Relaxed crystal structures

Ba2IrCu (R3m), relaxed in optB86b-vdW:
{"group": "R3m", "cell": {"a": 4.383, "c": 24.394}, "sites": [["Ba", "3a", 0, 0, 0], ["Ba", "3a", 0, 0, 0.1639], ["Ir", "3a", 0, 0, 0.4152], ["Cu", "3a", 0, 0, 0.7487]]}

CuTiSe2 (R3m), relaxed in optB86b-vdW:
{"group": "R3m", "cell": {"a": 3.627, "c": 19.996}, "sites": [["Ti", "3a", 0, 0, 0], ["Cu", "3a", 0, 0, 0.1418], ["Se", "3a", 0, 0, 0.2581], ["Se", "3a", 0, 0, 0.7458]]}

CuTiSe2 (Pm), relaxed in optB86b-vdW:
{"group": "Pm", "cell": {"a": 6.443, "b": 3.704, "c": 6.472, "beta": 96.23}, "sites": [["Cu", "1a", 0, 0, 0], ["Cu", "1b", 0.0616, 0.5, 0.287], ["Ti", "1a", 0.4299, 0, 0.1979], ["Ti", "1b", 0.4654, 0.5, 0.6222], ["Se", "1a", 0.1916, 0, 0.5105], ["Se", "1a", 0.652, 0, 0.8563], ["Se", "1b", 0.2274, 0.5, 0.9619], ["Se", "1b", 0.691, 0.5, 0.3348]]}

CuTiS2 (R3m), relaxed in optB86b-vdW:
{"group": "R3m", "cell": {"a": 3.425, "c": 19.168}, "sites": [["Ti", "3a", 0, 0, 0], ["Cu", "3a", 0, 0, 0.1442], ["S", "3a", 0, 0, 0.2587], ["S", "3a", 0, 0, 0.7456]]}

CuPdTe2 (R3m), relaxed in optB86b-vdW:
{"group": "R3m", "cell": {"a": 4.124, "c": 19.22}, "sites": [["Pd", "3a", 0, 0, 0], ["Cu", "3a", 0, 0, 0.1383], ["Te", "3a", 0, 0, 0.2669], ["Te", "3a", 0, 0, 0.7516]]}

CuIrTe2 (R3m), relaxed in optB86b-vdW:
{"group": "R3m", "cell": {"a": 4.081, "c": 19.12}, "sites": [["Ir", "3a", 0, 0, 0], ["Cu", "3a", 0, 0, 0.1376], ["Te", "3a", 0, 0, 0.267], ["Te", "3a", 0, 0, 0.7401]]}

CuZnSe2 (R3m), relaxed in optB86b-vdW:
{"group": "R3m", "cell": {"a": 3.929, "c": 19.421}, "sites": [["Zn", "3a", 0, 0, 0], ["Cu", "3a", 0, 0, 0.4971], ["Se", "3a", 0, 0, 0.1261], ["Se", "3a", 0, 0, 0.6212]]}

Cu2TeI (R3m), relaxed in rev-vdW-DF2:
{"group": "R3m", "cell": {"a": 4.162, "c": 21.075}, "sites": [["Cu", "3a", 0, 0, 0], ["Cu", "3a", 0, 0, 0.5095], ["I", "3a", 0, 0, 0.1266], ["Te", "3a", 0, 0, 0.6282]]}

Cu2TeBr (R3m), relaxed in rev-vdW-DF2:
{"group": "R3m", "cell": {"a": 3.997, "c": 20.992}, "sites": [["Cu", "3a", 0, 0, 0], ["Cu", "3a", 0, 0, 0.5002], ["Br", "3a", 0, 0, 0.1187], ["Te", "3a", 0, 0, 0.6185]]}

CuZnTe2 (R3m), relaxed in optB86b-vdW:
{"group": "R3m", "cell": {"a": 4.216, "c": 20.844}, "sites": [["Zn", "3a", 0, 0, 0], ["Cu", "3a", 0, 0, 0.4967], ["Te", "3a", 0, 0, 0.1261], ["Te", "3a", 0, 0, 0.62]]}

Cu2SeI (R3m), relaxed in rev-vdW-DF2:
{"group": "R3m", "cell": {"a": 4.033, "c": 20.233}, "sites": [["Cu", "3a", 0, 0, 0], ["Cu", "3a", 0, 0, 0.5253], ["I", "3a", 0, 0, 0.135], ["Se", "3a", 0, 0, 0.6401]]}

Cu2SeBr (R3m), relaxed in rev-vdW-DF2:
{"group": "R3m", "cell": {"a": 3.903, "c": 19.852}, "sites": [["Cu", "3a", 0, 0, 0], ["Cu", "3a", 0, 0, 0.5161], ["Br", "3a", 0, 0, 0.1297], ["Se", "3a", 0, 0, 0.6327]]}

CuBeTe2 (R3m), relaxed in optB86b-vdW:
{"group": "R3m", "cell": {"a": 4.009, "c": 20.409}, "sites": [["Be", "3a", 0, 0, 0], ["Cu", "3a", 0, 0, 0.5027], ["Te", "3a", 0, 0, 0.1197], ["Te", "3a", 0, 0, 0.6283]]}

CuNbS2 (R3m), relaxed in optB86b-vdW:
{"group": "R3m", "cell": {"a": 3.37, "c": 19.916}, "sites": [["Nb", "3a", 0, 0, 0], ["Cu", "3a", 0, 0, 0.1454], ["S", "3a", 0, 0, 0.2558], ["S", "3a", 0, 0, 0.4139]]}

CuBeTe2 (P-3m1), relaxed in optB86b-vdW:
{"group": "P-3m1", "cell": {"a": 4.013, "c": 13.725}, "sites": [["Cu", "2d", "1/3", "2/3", 0.0547], ["Te", "2d", "1/3", "2/3", 0.8643], ["Be", "2d", "1/3", "2/3", 0.6806], ["Te", "2c", 0, 0, 0.3687]]}

CuTe (P-3m1), no spin, relaxed in optB86b-vdW:
{"group": "P-3m1", "cell": {"a": 4.165, "c": 13.051}, "sites": [["Cu", "2d", "1/3", "2/3", 0.0592], ["Te", "2d", "1/3", "2/3", 0.8604], ["Cu", "2d", "1/3", "2/3", 0.6644], ["Te", "2c", 0, 0, 0.3914]]}

CuBeTe2 (I-42d), relaxed in optB86b-vdW:
{"group": "I-42d", "cell": {"a": 5.777, "c": 11.378}, "sites": [["Cu", "4a", 0, 0, 0], ["Be", "4b", 0, 0, 0.5], ["Te", "8d", 0.2662, 0.25, 0.125]]}

CuBeTe2 (P-4m2), relaxed in optB86b-vdW:
{"group": "P-4m2", "cell": {"a": 3.928, "c": 6.12}, "sites": [["Cu", "1a", 0, 0, 0], ["Be", "1c", 0.5, 0.5, 0.5], ["Te", "2g", 0, 0.5, 0.2668]]}
